Relaxed structures from a DFT study of these cases:
- a parallel bilayer of MoSe2 in AbA BcB stacking; at -1% biaxial strain, sites lettered from the bottom, anions in capitals
- a parallel bilayer of MoSe2 midway between AbA BcB and AbA CaC stacking; at -1% biaxial strain, sites lettered from the bottom, anions in capitals
- a parallel bilayer of MoSe2 in AbA AbA stacking; at -1% biaxial strain, sites lettered from the bottom, anions in capitals
- a parallel bilayer of MoSe2 sliding from AbA BcB to AbA CaC stacking; at -1% biaxial strain, sites lettered from the bottom, anions in capitals
- a parallel bilayer of MoSe2 with its upper layer shifted 1/6 of the cell's long diagonal from AbA AbA stacking; at -1% biaxial strain, sites lettered from the bottom, anions in capitals
- a parallel bilayer of MoSe2 with its upper layer shifted 5/12 of the cell's long diagonal from AbA AbA stacking; at -1% biaxial strain, sites lettered from the bottom, anions in capitals

They can include metastable forms, forms that only their symmetry keeps from distorting, and reference structures, such as a clean host or a free molecule. Many lattices were held, and may come from another functional.

A free-standing sheet (2 Mo and 4 Se atoms), relaxed in r2SCAN+rVV10:
6
Lattice="2.8312 -1.6346 0 2.8312 1.6346 0 0 0 24" pbc="T T F"
Se 0 0 6.72
Mo 1.887 0 8.392
Se 0 0 10.065
Se 0 0 13.935
Mo 1.887 0 15.608
Se 0 0 17.28

A free-standing sheet (2 Mo and 4 Se atoms), relaxed in r2SCAN+rVV10 with the layers' lateral shift held:
6
Lattice="2.8312 -1.6346 0 2.8312 1.6346 0 0 0 24" pbc="T T F"
Se 0.003 0 6.844
Mo 1.888 0 8.516
Se 5.659 0 10.19
Se 0.947 0 13.81
Mo 2.831 0 15.484
Se 0.941 0 17.156

A free-standing sheet (2 Mo and 4 Se atoms), relaxed in r2SCAN+rVV10:
6
Lattice="2.8312 -1.6346 0 2.8312 1.6346 0 0 0 24" pbc="T T F"
Se 0 0 7.02
Mo 1.887 0 8.692
Se 0 0 10.365
Se 1.887 0 13.635
Mo 3.775 0 15.308
Se 1.887 0 16.98

A free-standing sheet (2 Mo and 4 Se atoms), relaxed in r2SCAN+rVV10 with the layers' lateral shift held:
6
Lattice="2.8312 -1.6346 0 2.8312 1.6346 0 0 0 24" pbc="T T F"
Se 5.661 0 6.986
Mo 1.887 0 8.658
Se 0.001 0 10.331
Se 2.358 0 13.669
Mo 4.247 0 15.342
Se 2.36 0 17.014

A free-standing sheet (2 Mo and 4 Se atoms), relaxed in r2SCAN+rVV10 with the layers' lateral shift held:
6
Lattice="2.8312 -1.6346 0 2.8312 1.6346 0 0 0 24" pbc="T T F"
Se 0 0 6.964
Mo 1.888 0 8.636
Se 0 0 10.31
Se 2.831 0 13.69
Mo 4.719 0 15.364
Se 2.831 0 17.036

A free-standing sheet (1 Mo and 2 Se atoms), relaxed in r2SCAN+rVV10:
3
Lattice="2.8312 -1.6346 0 2.8312 1.6346 0 0 0 24" pbc="T T F"
Se 0 0 10.328
Mo 1.887 0 12
Se 0 0 13.672

A free-standing sheet (1 Mo and 2 Se atoms), relaxed in r2SCAN+rVV10:
3
Lattice="2.8114 -1.6346 0 2.8114 1.6346 0 0 0 18" pbc="T T F"
Se 5.622 0 7.324
Mo 1.876 0 9
Se 5.622 0 10.676

A free-standing sheet (1 Mo and 2 Se atoms), relaxed in r2SCAN+rVV10:
3
Lattice="2.851 -1.6346 0 2.851 1.6346 0 0 0 18" pbc="T T F"
Se 0.001 0 7.332
Mo 1.899 0 9
Se 0.001 0 10.668

A free-standing sheet (2 Mo and 4 Se atoms), relaxed in rev-vdW-DF2:
6
Lattice="2.824 -1.6304 0 2.824 1.6304 0 0 0 24" pbc="T T F"
Se 0 0 6.723
Mo 1.883 0 8.413
Se 0 0 10.105
Se 0 0 13.895
Mo 1.883 0 15.587
Se 0 0 17.277

A free-standing sheet (2 Mo and 4 Se atoms), relaxed in rev-vdW-DF2 with the layers' lateral shift held:
6
Lattice="2.824 -1.6304 0 2.824 1.6304 0 0 0 24" pbc="T T F"
Se 0.003 0 6.847
Mo 1.883 0 8.537
Se 5.645 0 10.229
Se 0.944 0 13.771
Mo 2.824 0 15.463
Se 0.939 0 17.153

A free-standing sheet (2 Mo and 4 Se atoms), relaxed in rev-vdW-DF2:
6
Lattice="2.824 -1.6304 0 2.824 1.6304 0 0 0 24" pbc="T T F"
Se 0 0 7.031
Mo 1.883 0 8.72
Se 0 0 10.413
Se 1.883 0 13.588
Mo 3.765 0 15.279
Se 1.883 0 16.97

A free-standing sheet (2 Mo and 4 Se atoms), relaxed in rev-vdW-DF2 with the layers' lateral shift held:
6
Lattice="2.824 -1.6304 0 2.824 1.6304 0 0 0 24" pbc="T T F"
Se 5.646 0 6.998
Mo 1.883 0 8.688
Se 0.002 0 10.38
Se 2.352 0 13.62
Mo 4.236 0 15.312
Se 2.354 0 17.002

A free-standing sheet (2 Mo and 4 Se atoms), relaxed in rev-vdW-DF2 with the layers' lateral shift held:
6
Lattice="2.824 -1.6304 0 2.824 1.6304 0 0 0 24" pbc="T T F"
Se -0.001 0 6.97
Mo 1.883 0 8.66
Se 0 0 10.352
Se 2.824 0 13.648
Mo 4.707 0 15.34
Se 2.824 0 17.03

A free-standing sheet (1 Mo and 2 Se atoms), relaxed in rev-vdW-DF2:
3
Lattice="2.824 -1.6304 0 2.824 1.6304 0 0 0 24" pbc="T T F"
Se 0 0 10.31
Mo 1.883 0 12
Se 0 0 13.69

A free-standing sheet (1 Mo and 2 Se atoms), relaxed in rev-vdW-DF2:
3
Lattice="2.8043 -1.6304 0 2.8043 1.6304 0 0 0 18" pbc="T T F"
Se 5.608 0 7.306
Mo 1.871 0 9
Se 5.608 0 10.694

A free-standing sheet (1 Mo and 2 Se atoms), relaxed in rev-vdW-DF2:
3
Lattice="2.8438 -1.6304 0 2.8438 1.6304 0 0 0 18" pbc="T T F"
Se 0.001 0 7.314
Mo 1.894 0 9
Se 0.001 0 10.686

A free-standing sheet (2 Mo and 4 Se atoms), relaxed in optB86b-vdW:
6
Lattice="2.8217 -1.6291 0 2.8217 1.6291 0 0 0 24" pbc="T T F"
Se 0 0 6.719
Mo 1.881 0 8.41
Se 0 0 10.103
Se 0 0 13.897
Mo 1.881 0 15.59
Se 0 0 17.281

A free-standing sheet (2 Mo and 4 Se atoms), relaxed in optB86b-vdW with the layers' lateral shift held:
6
Lattice="2.8217 -1.6291 0 2.8217 1.6291 0 0 0 24" pbc="T T F"
Se 0.003 0 6.841
Mo 1.881 0 8.532
Se 5.64 0 10.225
Se 0.944 0 13.775
Mo 2.821 0 15.468
Se 0.938 0 17.159

A free-standing sheet (2 Mo and 4 Se atoms), relaxed in optB86b-vdW:
6
Lattice="2.8217 -1.6291 0 2.8217 1.6291 0 0 0 24" pbc="T T F"
Se 0 0 7.023
Mo 1.881 0 8.713
Se 0 0 10.406
Se 1.881 0 13.594
Mo 3.762 0 15.286
Se 1.881 0 16.978

A free-standing sheet (2 Mo and 4 Se atoms), relaxed in optB86b-vdW with the layers' lateral shift held:
6
Lattice="2.8217 -1.6291 0 2.8217 1.6291 0 0 0 24" pbc="T T F"
Se 5.642 0 6.989
Mo 1.881 0 8.679
Se 0.002 0 10.372
Se 2.35 0 13.628
Mo 4.233 0 15.32
Se 2.352 0 17.011

A free-standing sheet (2 Mo and 4 Se atoms), relaxed in optB86b-vdW with the layers' lateral shift held:
6
Lattice="2.8217 -1.6291 0 2.8217 1.6291 0 0 0 24" pbc="T T F"
Se -0.001 0 6.963
Mo 1.881 0 8.654
Se 0 0 10.347
Se 2.822 0 13.653
Mo 4.703 0 15.346
Se 2.821 0 17.037

A free-standing sheet (1 Mo and 2 Se atoms), relaxed in optB86b-vdW:
3
Lattice="2.8217 -1.6291 0 2.8217 1.6291 0 0 0 24" pbc="T T F"
Se 0 0 10.309
Mo 1.881 0 12
Se 0 0 13.691

A free-standing sheet (1 Mo and 2 Se atoms), relaxed in optB86b-vdW:
3
Lattice="2.8019 -1.6291 0 2.8019 1.6291 0 0 0 18" pbc="T T F"
Se 5.603 0 7.305
Mo 1.87 0 9
Se 5.603 0 10.695

A free-standing sheet (1 Mo and 2 Se atoms), relaxed in optB86b-vdW:
3
Lattice="2.8414 -1.6291 0 2.8414 1.6291 0 0 0 18" pbc="T T F"
Se 0.001 0 7.313
Mo 1.893 0 9
Se 0.001 0 10.687

A free-standing sheet (2 Mo and 4 Se atoms), relaxed in LDA:
6
Lattice="2.7814 -1.6059 0 2.7814 1.6059 0 0 0 24" pbc="T T F"
Se 0 0 6.745
Mo 1.854 0 8.419
Se 0 0 10.095
Se 0 0 13.905
Mo 1.854 0 15.581
Se 0 0 17.255

A free-standing sheet (2 Mo and 4 Se atoms), relaxed in LDA with the layers' lateral shift held:
6
Lattice="2.7814 -1.6059 0 2.7814 1.6059 0 0 0 24" pbc="T T F"
Se 0.003 0 6.89
Mo 1.854 0 8.564
Se 5.56 0 10.24
Se 0.929 0 13.76
Mo 2.781 0 15.436
Se 0.925 0 17.11

A free-standing sheet (2 Mo and 4 Se atoms), relaxed in LDA:
6
Lattice="2.7814 -1.6059 0 2.7814 1.6059 0 0 0 24" pbc="T T F"
Se 0 0 7.118
Mo 1.854 0 8.792
Se 0 0 10.469
Se 1.854 0 13.531
Mo 3.709 0 15.207
Se 1.854 0 16.882

A free-standing sheet (2 Mo and 4 Se atoms), relaxed in LDA with the layers' lateral shift held:
6
Lattice="2.7814 -1.6059 0 2.7814 1.6059 0 0 0 24" pbc="T T F"
Se 5.561 0 7.075
Mo 1.854 0 8.749
Se 0.002 0 10.426
Se 2.317 0 13.574
Mo 4.172 0 15.25
Se 2.319 0 16.925

A free-standing sheet (2 Mo and 4 Se atoms), relaxed in LDA with the layers' lateral shift held:
6
Lattice="2.7814 -1.6059 0 2.7814 1.6059 0 0 0 24" pbc="T T F"
Se 5.562 0 7.045
Mo 1.854 0 8.719
Se 0.001 0 10.395
Se 2.782 0 13.605
Mo 4.636 0 15.281
Se 2.781 0 16.955

A free-standing sheet (1 Mo and 2 Se atoms), relaxed in LDA:
3
Lattice="2.7814 -1.6059 0 2.7814 1.6059 0 0 0 24" pbc="T T F"
Se 0 0 10.326
Mo 1.854 0 12
Se 0 0 13.674

A free-standing sheet (1 Mo and 2 Se atoms), relaxed in LDA:
3
Lattice="2.762 -1.6059 0 2.762 1.6059 0 0 0 18" pbc="T T F"
Se 5.523 0 7.321
Mo 1.843 0 9
Se 5.523 0 10.679

A free-standing sheet (1 Mo and 2 Se atoms), relaxed in LDA:
3
Lattice="2.8009 -1.6059 0 2.8009 1.6059 0 0 0 18" pbc="T T F"
Se 0.001 0 7.33
Mo 1.865 0 9
Se 0.001 0 10.67

A free-standing sheet (2 Mo and 4 Se atoms), relaxed in r2SCAN+rVV10 with the layers' lateral shift held:
6
Lattice="2.8312 -1.6346 0 2.8312 1.6346 0 0 0 24" pbc="T T F"
Se 2.831 1.631 6.911
Mo 1.888 0 8.583
Se 2.831 -1.631 10.256
Se 2.831 0.405 13.744
Mo 4.719 0.409 15.417
Se 2.831 0.412 17.089
